Relaxed surfaces of K3Cu3As2 (R-3m)

Miller indices refer to the conventional cell with roughly a = 5.7 Å, c = 20.3 Å. A slab's termination, or an adsorbate's site, needn't be the most stable one. Unless it was free, the lattice is the bulk crystal's, which may come from another functional.

A (0001) slab (8 As, 12 Cu and 12 K atoms), relaxed in r2SCAN+rVV10:
32
Lattice="5.6891 0 0 0 9.8538 0 0 0 29.1597" pbc="T T F"
K 0 9.83 8.406
K 2.845 1.913 9.247
K 0 6.348 9.184
As 2.845 8.325 9.441
As 0 3.193 9.57
Cu 2.845 6.685 11.141
Cu 1.393 4.082 11.217
Cu 4.296 4.082 11.217
Cu 1.479 9.028 11.22
Cu 4.21 9.028 11.22
Cu 0 1.613 11.27
As 2.845 5.003 12.781
As 0 9.785 12.873
K 2.845 1.658 12.987
K 0 6.555 13.012
K 0 3.29 14.583
K 2.845 8.207 14.577
K 2.845 4.941 16.148
K 0 9.838 16.173
As 2.845 1.711 16.287
As 0 6.493 16.379
Cu 2.845 0.029 17.889
Cu 1.365 2.468 17.94
Cu 4.324 2.468 17.94
Cu 1.452 7.414 17.943
Cu 4.237 7.414 17.943
Cu 0 4.811 18.019
As 2.845 8.304 19.59
As 0 3.171 19.719
K 0 9.584 19.913
K 2.845 5.148 19.976
K 2.845 1.666 20.754

A (0001) slab (12 As, 18 Cu and 18 K atoms), relaxed in r2SCAN+rVV10 with the first 18 atoms held:
48
Lattice="5.6891 0 0 0 9.8538 0 0 0 35.9596" pbc="T T F"
K 0 3.285 14.58
K 2.845 8.212 14.58
K 0 0 16.154
K 2.845 4.927 16.154
As 2.845 1.642 16.321
As 0 6.569 16.321
Cu 2.845 0 17.98
Cu 1.422 2.463 17.98
Cu 4.267 2.463 17.98
Cu 0 4.927 17.98
Cu 1.422 7.39 17.98
Cu 4.267 7.39 17.98
As 0 3.285 19.639
As 2.845 8.212 19.639
K 0 0 19.805
K 2.845 4.927 19.805
K 2.845 1.642 21.38
K 0 6.569 21.38
K 0 9.832 8.4
K 2.845 1.912 9.245
K 0 6.348 9.178
As 2.845 8.322 9.438
As 0 3.195 9.567
Cu 2.845 6.682 11.139
Cu 1.393 4.081 11.215
Cu 4.296 4.081 11.215
Cu 1.48 9.029 11.215
Cu 4.209 9.029 11.215
Cu 0 1.615 11.266
As 2.845 5.001 12.781
As 0 9.787 12.866
K 2.845 1.655 12.993
K 0 6.559 12.996
K 0 3.294 22.963
K 2.845 8.198 22.966
As 0 0.067 23.094
As 2.845 4.853 23.179
Cu 1.48 0.825 24.744
Cu 4.209 0.825 24.744
Cu 1.393 5.773 24.745
Cu 4.296 5.773 24.745
Cu 0 8.238 24.694
Cu 2.845 3.172 24.821
As 0 6.659 26.393
As 2.845 1.532 26.522
K 2.845 7.942 26.715
K 0 3.506 26.781
K 0 0.022 27.56
